Relaxed structures: C2/m Ni3Sn4(100) on Pmc21 AlGaN2(010) [wurtzite (10-10)]

3 cells of Ni3Sn4(100) on 4 of AlGaN2(010), with [001] along [001]; the film is strained by +3.7% and −2.2% in the plane and −0.4% along its normal. The learned potential PET-MAD placed the film on the substrate, for up to three pairs of terminations. DFT then relaxed up to 6 Å on each side of the interface, with the rest of the substrate held and the rest of the film rigid, and the same atoms of each slab alone.

The interface (32 Al, 32 Ga, 64 N, 18 Ni and 24 Sn atoms), relaxed in r2SCAN+rVV10:
170
Lattice="0 5.0877 0 -12.5658 0 0 0 0 46.08" pbc="T T F"
N -9.424 1.965 7.017
N -6.283 1.965 7.017
N -3.141 1.965 7.017
N 0 1.965 7.017
Ga -9.425 0.17 7.23
Ga -6.283 0.17 7.23
Ga -3.142 0.17 7.23
Ga 0 0.17 7.23
Al -10.994 2.531 7.779
Al -7.853 2.531 7.779
Al -4.711 2.531 7.779
Al -1.57 2.531 7.779
N -10.995 4.422 7.886
N -7.853 4.422 7.886
N -4.712 4.422 7.886
N -1.57 4.422 7.886
N -10.995 1.895 9.621
N -7.854 1.895 9.621
N -4.713 1.895 9.621
N -1.571 1.895 9.621
Al -10.995 0.012 9.705
Al -7.854 0.012 9.705
Al -4.712 0.012 9.705
Al -1.571 0.012 9.705
Ga -9.425 2.53 10.549
Ga -6.283 2.53 10.549
Ga -3.142 2.53 10.549
Ga -0.001 2.53 10.549
N -9.425 4.499 10.53
N -6.283 4.499 10.53
N -3.142 4.499 10.53
N 0 4.499 10.53
Ga -9.424 0.002 12.388
Ga -6.283 0.002 12.388
Ga -3.142 0.002 12.388
Ga 0 0.002 12.388
N -9.424 1.963 12.417
N -6.283 1.963 12.417
N -3.142 1.963 12.417
N 0 1.963 12.417
Al -10.995 2.544 13.289
Al -7.854 2.544 13.289
Al -4.712 2.544 13.289
Al -1.571 2.544 13.289
N -10.995 4.433 13.327
N -7.854 4.433 13.327
N -4.712 4.433 13.327
N -1.571 4.433 13.327
Al -10.995 0 15.092
Al -7.854 0 15.092
Al -4.712 0 15.092
Al -1.571 0 15.092
N -10.995 1.889 15.054
N -7.854 1.889 15.054
N -4.712 1.889 15.054
N -1.571 1.889 15.054
Ga -9.424 2.546 15.993
Ga -6.283 2.546 15.993
Ga -3.142 2.546 15.993
Ga 0 2.546 15.993
N -9.424 4.507 15.964
N -6.283 4.507 15.964
N -3.142 4.507 15.964
N 0 4.507 15.964
Ga -9.424 0.002 17.823
Ga -6.283 0.002 17.823
Ga -3.142 0.002 17.823
Ga 0 0.002 17.823
N -9.424 1.963 17.852
N -6.283 1.963 17.852
N -3.142 1.963 17.852
N 0 1.963 17.852
Al -10.995 2.544 18.724
Al -7.854 2.544 18.724
Al -4.712 2.544 18.724
Al -1.571 2.544 18.724
N -10.995 4.433 18.762
N -7.854 4.433 18.762
N -4.712 4.433 18.762
N -1.571 4.433 18.762
Al -10.995 0 20.527
Al -7.854 0 20.527
Al -4.712 0 20.527
Al -1.571 0 20.527
N -10.995 1.889 20.489
N -7.854 1.889 20.489
N -4.712 1.889 20.489
N -1.571 1.889 20.489
Ga -9.424 2.546 21.428
Ga -6.283 2.546 21.428
Ga -3.142 2.546 21.428
Ga 0 2.546 21.428
N -9.424 4.507 21.399
N -6.283 4.507 21.399
N -3.142 4.507 21.399
N 0 4.507 21.399
Ga -9.425 0.006 23.247
Ga -6.283 0 23.257
Ga -0.001 0 23.257
N -12.562 1.959 23.282
N -9.425 1.964 23.29
N -6.288 1.959 23.283
N -3.142 1.953 23.276
Ga -3.142 5.081 23.262
Al -4.711 2.538 24.136
Al -1.573 2.538 24.135
Al -10.995 2.552 24.153
Al -7.854 2.552 24.154
N -10.989 4.44 24.182
N -7.861 4.44 24.182
N -4.716 4.425 24.191
N -1.567 4.425 24.191
N -10.997 1.89 25.933
N -7.854 1.89 25.934
N -4.71 1.855 25.895
N -1.575 1.855 25.895
Al -4.717 5.048 25.984
Al -1.568 5.048 25.984
Al -10.973 5.079 25.957
Al -7.878 5.08 25.957
Ga -6.268 2.545 26.818
Ga -0.017 2.545 26.817
N -3.142 4.428 26.807
N -12.542 4.457 26.791
N -6.309 4.458 26.792
Ga -3.142 2.49 26.86
Ga -9.425 2.597 26.892
N -9.425 4.511 26.858
Ni -3.145 0.209 28.499
Ni -11.932 4.943 28.52
Ni -6.925 4.94 28.52
Sn -9.429 0.854 28.911
Sn -5.205 1.495 29.282
Sn -1.089 1.496 29.282
Sn -11.414 3.399 30.37
Sn -7.447 3.397 30.37
Sn -3.148 3.579 30.366
Ni -11.426 0.868 30.802
Ni -7.435 0.867 30.8
Ni -3.148 0.998 30.938
Ni -5.259 2.427 31.704
Ni -1.037 2.428 31.704
Ni -9.431 2.382 31.762
Sn -9.43 4.944 32.194
Sn -5.305 4.953 32.154
Sn -0.991 4.954 32.154
Sn -11.531 2.046 33.33
Sn -7.331 2.045 33.331
Sn -3.148 2.056 33.335
Ni -9.431 3.41 34.18
Ni -5.242 3.41 34.18
Ni -1.054 3.41 34.18
Sn -11.525 4.731 35.054
Sn -7.336 4.731 35.054
Sn -3.148 4.731 35.054
Sn -9.432 1.934 36.221
Sn -5.243 1.934 36.221
Sn -1.054 1.934 36.221
Ni -9.43 4.468 36.635
Ni -5.241 4.468 36.635
Ni -1.052 4.468 36.635
Ni -11.528 0.852 37.405
Ni -7.339 0.852 37.405
Ni -3.151 0.852 37.405
Sn -11.528 3.36 38.143
Sn -7.34 3.36 38.143
Sn -3.151 3.36 38.143
Sn -9.434 0.437 39.086
Sn -5.245 0.437 39.086
Sn -1.056 0.437 39.086

The strained slab of C2/m Ni3Sn4(100) alone (18 Ni and 24 Sn atoms), relaxed in r2SCAN+rVV10:
42
Lattice="0 5.0877 0 -12.5658 0 0 0 0 24" pbc="T T F"
Ni -11.528 0.202 6.78
Ni -7.34 0.2 6.779
Ni -3.152 0.201 6.779
Sn -9.434 1.393 7.354
Sn -5.247 1.392 7.353
Sn -1.058 1.392 7.354
Sn -11.53 3.457 8.411
Sn -7.34 3.457 8.412
Sn -3.152 3.457 8.412
Ni -11.529 0.923 9.144
Ni -7.34 0.922 9.144
Ni -3.151 0.923 9.144
Ni -9.435 2.398 9.782
Ni -5.246 2.398 9.782
Ni -1.058 2.398 9.782
Sn -9.435 4.917 10.308
Sn -5.246 4.917 10.308
Sn -1.057 4.917 10.308
Sn -11.529 2.071 11.465
Sn -7.34 2.071 11.465
Sn -3.151 2.071 11.465
Ni -9.434 3.414 12.313
Ni -5.246 3.414 12.313
Ni -1.057 3.414 12.313
Sn -11.528 4.735 13.188
Sn -7.34 4.735 13.188
Sn -3.151 4.735 13.188
Sn -9.435 1.938 14.355
Sn -5.247 1.938 14.355
Sn -1.058 1.938 14.355
Ni -9.433 4.472 14.769
Ni -5.245 4.472 14.769
Ni -1.056 4.472 14.769
Ni -11.531 0.856 15.539
Ni -7.343 0.856 15.539
Ni -3.154 0.856 15.539
Sn -11.532 3.364 16.277
Sn -7.343 3.364 16.277
Sn -3.155 3.364 16.277
Sn -9.437 0.441 17.22
Sn -5.249 0.441 17.22
Sn -1.06 0.441 17.22

The interface (32 Al, 32 Ga, 64 N, 18 Ni and 24 Sn atoms), relaxed in r2SCAN+rVV10:
170
Lattice="0 5.0877 0 -12.5658 0 0 0 0 46.08" pbc="T T F"
N -9.424 1.965 6.993
N -6.283 1.965 6.993
N -3.141 1.965 6.993
N 0 1.965 6.993
Ga -9.425 0.17 7.206
Ga -6.283 0.17 7.206
Ga -3.142 0.17 7.206
Ga 0 0.17 7.206
Al -10.994 2.531 7.755
Al -7.853 2.531 7.755
Al -4.711 2.531 7.755
Al -1.57 2.531 7.755
N -10.995 4.422 7.861
N -7.853 4.422 7.861
N -4.712 4.422 7.861
N -1.57 4.422 7.861
N -10.995 1.895 9.597
N -7.854 1.895 9.597
N -4.713 1.895 9.597
N -1.571 1.895 9.597
Al -10.995 0.012 9.681
Al -7.854 0.012 9.681
Al -4.712 0.012 9.681
Al -1.571 0.012 9.681
Ga -9.425 2.53 10.524
Ga -6.283 2.53 10.524
Ga -3.142 2.53 10.524
Ga -0.001 2.53 10.524
N -9.425 4.499 10.506
N -6.283 4.499 10.506
N -3.142 4.499 10.506
N 0 4.499 10.506
Ga -9.424 0.002 12.364
Ga -6.283 0.002 12.364
Ga -3.142 0.002 12.364
Ga 0 0.002 12.364
N -9.424 1.963 12.393
N -6.283 1.963 12.393
N -3.142 1.963 12.393
N 0 1.963 12.393
Al -10.995 2.544 13.265
Al -7.854 2.544 13.265
Al -4.712 2.544 13.265
Al -1.571 2.544 13.265
N -10.995 4.433 13.302
N -7.854 4.433 13.302
N -4.712 4.433 13.302
N -1.571 4.433 13.302
N -10.995 1.889 15.03
N -7.854 1.889 15.03
N -4.712 1.889 15.03
N -1.571 1.889 15.03
Al -10.995 0 15.068
Al -7.854 0 15.068
Al -4.712 0 15.068
Al -1.571 0 15.068
N -9.424 4.507 15.94
N -6.283 4.507 15.94
N -3.142 4.507 15.94
N 0 4.507 15.94
Ga -9.424 2.546 15.969
Ga -6.283 2.546 15.969
Ga -3.142 2.546 15.969
Ga 0 2.546 15.969
Ga -9.424 0.002 17.799
Ga -6.283 0.002 17.799
Ga -3.142 0.002 17.799
Ga 0 0.002 17.799
N -9.424 1.963 17.828
N -6.283 1.963 17.828
N -3.142 1.963 17.828
N 0 1.963 17.828
Al -10.995 2.544 18.7
Al -7.854 2.544 18.7
Al -4.712 2.544 18.7
Al -1.571 2.544 18.7
N -10.995 4.433 18.738
N -7.854 4.433 18.738
N -4.712 4.433 18.738
N -1.571 4.433 18.738
Al -10.995 0 20.503
Al -7.854 0 20.503
Al -4.712 0 20.503
Al -1.571 0 20.503
N -10.995 1.889 20.465
N -7.854 1.889 20.465
N -4.712 1.889 20.465
N -1.571 1.889 20.465
Ga -9.424 2.546 21.404
Ga -6.283 2.546 21.404
Ga -3.142 2.546 21.404
Ga 0 2.546 21.404
N -9.424 4.507 21.375
N -6.283 4.507 21.375
N -3.142 4.507 21.375
N 0 4.507 21.375
Ga -12.545 0.005 23.198
Ga -9.424 0.001 23.247
Ga -6.283 0.001 23.247
Ga -3.162 0.005 23.198
N -12.55 1.955 23.251
N -9.423 1.965 23.291
N -6.284 1.965 23.291
N -3.157 1.955 23.251
N -1.571 4.411 24.034
Al -1.571 2.538 24.076
Al -11.004 2.546 24.164
Al -7.854 2.55 24.184
Al -4.703 2.546 24.164
N -11.009 4.437 24.169
N -7.854 4.444 24.194
N -4.698 4.437 24.169
Al -1.571 5.053 25.748
N -1.571 1.839 25.815
Al -11.08 5.08 25.941
Al -4.627 5.08 25.941
Al -7.854 0.009 25.969
N -11.05 1.884 25.961
N -7.854 1.901 25.994
N -4.657 1.884 25.961
N -9.474 4.489 26.734
N -6.234 4.489 26.734
N -3.034 4.462 26.744
N -0.107 4.462 26.744
Ga -9.466 2.524 26.934
Ga -6.241 2.524 26.933
Ga -3.054 2.527 26.885
Ga -0.088 2.528 26.885
Sn -1.571 4.853 28.516
Sn -9.838 4.923 28.794
Sn -5.87 4.923 28.794
Ni -1.571 2.264 29.067
Ni -9.925 2.311 29.329
Ni -5.783 2.311 29.329
Ni -12.033 0.869 29.995
Ni -3.676 0.869 29.995
Ni -7.854 0.845 30.141
Sn -12.07 3.392 30.286
Sn -3.638 3.392 30.286
Sn -7.854 3.365 30.436
Sn -1.571 1.156 31.583
Sn -9.978 1.166 31.718
Sn -5.73 1.166 31.718
Ni -12.067 4.879 32.422
Ni -3.641 4.879 32.422
Ni -7.854 4.881 32.49
Sn -1.571 3.536 33.274
Sn -9.962 3.568 33.31
Sn -5.746 3.568 33.31
Sn -12.044 1.334 34.457
Sn -7.856 1.334 34.457
Sn -3.667 1.334 34.457
Ni -12.042 3.865 34.952
Ni -7.853 3.865 34.952
Ni -3.664 3.865 34.952
Ni -9.949 2.441 35.732
Ni -5.761 2.441 35.732
Ni -1.572 2.441 35.732
Sn -9.947 4.966 36.275
Sn -5.758 4.966 36.275
Sn -1.569 4.966 36.275
Sn -12.041 2.839 37.455
Sn -7.852 2.839 37.455
Sn -3.664 2.839 37.455
Ni -9.949 1.422 38.164
Ni -5.76 1.422 38.164
Ni -1.571 1.422 38.164
Sn -12.043 0.274 39.063
Sn -7.854 0.274 39.063
Sn -3.666 0.274 39.063

The strained slab of C2/m Ni3Sn4(100) alone (18 Ni and 24 Sn atoms), relaxed in r2SCAN+rVV10:
42
Lattice="0 5.0877 0 -12.5658 0 0 0 0 24" pbc="T T F"
Sn -9.948 4.953 6.875
Sn -5.76 4.953 6.875
Sn -1.571 4.953 6.875
Ni -9.948 2.343 7.519
Ni -5.76 2.343 7.519
Ni -1.571 2.343 7.519
Ni -12.043 0.86 8.205
Ni -7.854 0.86 8.205
Ni -3.665 0.86 8.205
Sn -12.043 3.395 8.484
Sn -7.854 3.395 8.484
Sn -3.665 3.395 8.484
Sn -9.948 1.126 9.826
Sn -5.76 1.126 9.826
Sn -1.571 1.126 9.825
Ni -12.042 4.855 10.597
Ni -7.854 4.855 10.597
Ni -3.665 4.855 10.597
Sn -9.948 3.52 11.444
Sn -5.759 3.52 11.444
Sn -1.57 3.52 11.444
Sn -12.043 1.286 12.612
Sn -7.855 1.286 12.612
Sn -3.666 1.286 12.612
Ni -12.041 3.817 13.107
Ni -7.852 3.817 13.107
Ni -3.663 3.817 13.107
Ni -9.948 2.393 13.887
Ni -5.76 2.393 13.887
Ni -1.571 2.393 13.887
Sn -9.946 4.918 14.43
Sn -5.757 4.918 14.43
Sn -1.569 4.918 14.43
Sn -12.04 2.791 15.61
Sn -7.851 2.791 15.61
Sn -3.663 2.791 15.61
Ni -9.948 1.374 16.319
Ni -5.759 1.374 16.319
Ni -1.571 1.374 16.319
Sn -12.042 0.226 17.218
Sn -7.853 0.226 17.218
Sn -3.665 0.226 17.218

The interface (32 Al, 32 Ga, 64 N, 18 Ni and 24 Sn atoms), relaxed in r2SCAN+rVV10:
170
Lattice="0 5.0877 0 -12.5658 0 0 0 0 46.08" pbc="T T F"
N -9.424 1.965 7.037
N -6.283 1.965 7.037
N -3.141 1.965 7.037
N 0 1.965 7.037
Ga -9.425 0.17 7.251
Ga -6.283 0.17 7.251
Ga -3.142 0.17 7.251
Ga 0 0.17 7.251
Al -10.994 2.531 7.8
Al -7.853 2.531 7.8
Al -4.711 2.531 7.8
Al -1.57 2.531 7.8
N -10.995 4.422 7.906
N -7.853 4.422 7.906
N -4.712 4.422 7.906
N -1.57 4.422 7.906
N -10.995 1.895 9.642
N -7.854 1.895 9.642
N -4.713 1.895 9.642
N -1.571 1.895 9.642
Al -10.995 0.012 9.726
Al -7.854 0.012 9.726
Al -4.712 0.012 9.726
Al -1.571 0.012 9.726
Ga -9.425 2.53 10.569
Ga -6.283 2.53 10.569
Ga -3.142 2.53 10.569
Ga -0.001 2.53 10.569
N -9.425 4.499 10.551
N -6.283 4.499 10.551
N -3.142 4.499 10.551
N 0 4.499 10.551
Ga -9.424 0.002 12.409
Ga -6.283 0.002 12.409
Ga -3.142 0.002 12.409
Ga 0 0.002 12.409
N -9.424 1.963 12.438
N -6.283 1.963 12.438
N -3.142 1.963 12.438
N 0 1.963 12.438
Al -10.995 2.544 13.31
Al -7.854 2.544 13.31
Al -4.712 2.544 13.31
Al -1.571 2.544 13.31
N -10.995 4.433 13.347
N -7.854 4.433 13.347
N -4.712 4.433 13.347
N -1.571 4.433 13.347
Al -10.995 0 15.112
Al -7.854 0 15.112
Al -4.712 0 15.112
Al -1.571 0 15.112
N -10.995 1.889 15.075
N -7.854 1.889 15.075
N -4.712 1.889 15.075
N -1.571 1.889 15.075
Ga -9.424 2.546 16.014
Ga -6.283 2.546 16.014
Ga -3.142 2.546 16.014
Ga 0 2.546 16.014
N -9.424 4.507 15.984
N -6.283 4.507 15.984
N -3.142 4.507 15.984
N 0 4.507 15.984
Ga -9.424 0.002 17.844
Ga -6.283 0.002 17.844
Ga -3.142 0.002 17.844
Ga 0 0.002 17.844
N -9.424 1.963 17.873
N -6.283 1.963 17.873
N -3.142 1.963 17.873
N 0 1.963 17.873
Al -10.995 2.544 18.745
Al -7.854 2.544 18.745
Al -4.712 2.544 18.745
Al -1.571 2.544 18.745
N -10.995 4.433 18.782
N -7.854 4.433 18.782
N -4.712 4.433 18.782
N -1.571 4.433 18.782
Al -10.995 0 20.547
Al -7.854 0 20.547
Al -4.712 0 20.547
Al -1.571 0 20.547
N -10.995 1.889 20.51
N -7.854 1.889 20.51
N -4.712 1.889 20.51
N -1.571 1.889 20.51
Ga -9.424 2.546 21.449
Ga -6.283 2.546 21.449
Ga -3.142 2.546 21.449
Ga 0 2.546 21.449
N -9.424 4.507 21.419
N -6.283 4.507 21.419
N -3.142 4.507 21.419
N 0 4.507 21.419
Ga -6.281 0.007 23.264
Ga -3.143 0.012 23.285
Ga -0.002 0.008 23.267
N -12.564 1.963 23.307
N -9.425 1.953 23.322
N -6.285 1.962 23.308
N -3.143 1.973 23.307
Ga -9.427 5.085 23.257
Al -10.995 2.537 24.208
Al -7.855 2.535 24.208
Al -4.722 2.561 24.164
Al -1.563 2.562 24.158
N -11.003 4.425 24.162
N -7.848 4.422 24.153
N -4.718 4.45 24.226
N -1.568 4.45 24.226
N -4.706 1.912 25.94
N -1.578 1.912 25.932
Al -10.934 5.045 25.921
Al -7.913 5.04 25.907
Al -4.765 0.02 25.997
Al -1.529 0.023 25.997
N -11.027 1.863 25.994
N -7.825 1.859 25.993
N -9.419 4.41 26.745
Ga -3.138 2.603 26.827
N -12.506 4.497 26.837
N -6.353 4.494 26.837
N -3.147 4.529 26.833
Ga -9.426 2.521 27.007
Ga -6.245 2.549 26.98
Ga -0.043 2.554 26.968
Sn -11.737 0.341 28.679
Sn -7.201 0.328 28.66
Sn -3.182 0.429 28.762
Ni -9.469 1.663 29.38
Ni -5.288 1.818 29.38
Ni -1.093 1.826 29.372
Sn -11.52 3.059 30.242
Sn -7.427 3.053 30.231
Sn -3.191 3.141 30.332
Sn -9.472 0.192 31.438
Sn -5.309 0.247 31.398
Sn -1.074 0.252 31.393
Ni -9.474 2.755 31.88
Ni -5.296 2.802 31.87
Ni -1.087 2.806 31.873
Ni -11.566 4.202 32.76
Ni -7.382 4.2 32.76
Ni -3.192 4.238 32.769
Sn -11.572 1.679 33.21
Sn -7.376 1.679 33.209
Sn -3.191 1.699 33.219
Sn -9.474 3.9 34.397
Sn -5.285 3.9 34.397
Sn -1.097 3.9 34.397
Ni -11.568 0.152 35.208
Ni -7.38 0.152 35.208
Ni -3.191 0.152 35.208
Sn -9.475 1.482 36.04
Sn -5.286 1.482 36.04
Sn -1.098 1.482 36.04
Sn -11.57 3.832 37.372
Sn -7.381 3.832 37.372
Sn -3.192 3.832 37.372
Ni -11.569 1.28 37.617
Ni -7.38 1.28 37.617
Ni -3.192 1.28 37.617
Ni -9.475 2.751 38.299
Ni -5.286 2.751 38.299
Ni -1.097 2.751 38.299
Sn -9.477 0.282 39.054
Sn -5.288 0.282 39.054
Sn -1.1 0.282 39.054

The strained slab of C2/m Ni3Sn4(100) alone (18 Ni and 24 Sn atoms), relaxed in r2SCAN+rVV10:
42
Lattice="0 5.0877 0 -12.5658 0 0 0 0 24" pbc="T T F"
Sn -11.575 0.651 6.758
Sn -7.387 0.651 6.758
Sn -3.198 0.651 6.758
Ni -9.481 1.78 7.688
Ni -5.293 1.78 7.688
Ni -1.104 1.78 7.688
Sn -11.575 3.252 8.396
Sn -7.387 3.252 8.396
Sn -3.198 3.252 8.396
Sn -9.481 0.238 9.595
Sn -5.293 0.238 9.595
Sn -1.104 0.238 9.595
Ni -9.481 2.805 10.061
Ni -5.293 2.805 10.061
Ni -1.104 2.805 10.061
Ni -11.575 4.223 10.923
Ni -7.387 4.223 10.923
Ni -3.198 4.223 10.923
Sn -11.575 1.707 11.367
Sn -7.387 1.707 11.367
Sn -3.198 1.707 11.367
Sn -9.481 3.921 12.561
Sn -5.292 3.921 12.561
Sn -1.103 3.921 12.561
Ni -11.575 0.173 13.372
Ni -7.386 0.173 13.372
Ni -3.198 0.173 13.372
Sn -9.482 1.503 14.204
Sn -5.293 1.503 14.204
Sn -1.104 1.503 14.204
Sn -11.576 3.853 15.537
Sn -7.388 3.853 15.537
Sn -3.199 3.853 15.537
Ni -11.576 1.3 15.781
Ni -7.387 1.3 15.781
Ni -3.199 1.3 15.781
Ni -9.481 2.772 16.463
Ni -5.293 2.772 16.463
Ni -1.104 2.772 16.463
Sn -9.484 0.303 17.218
Sn -5.295 0.303 17.218
Sn -1.107 0.303 17.218
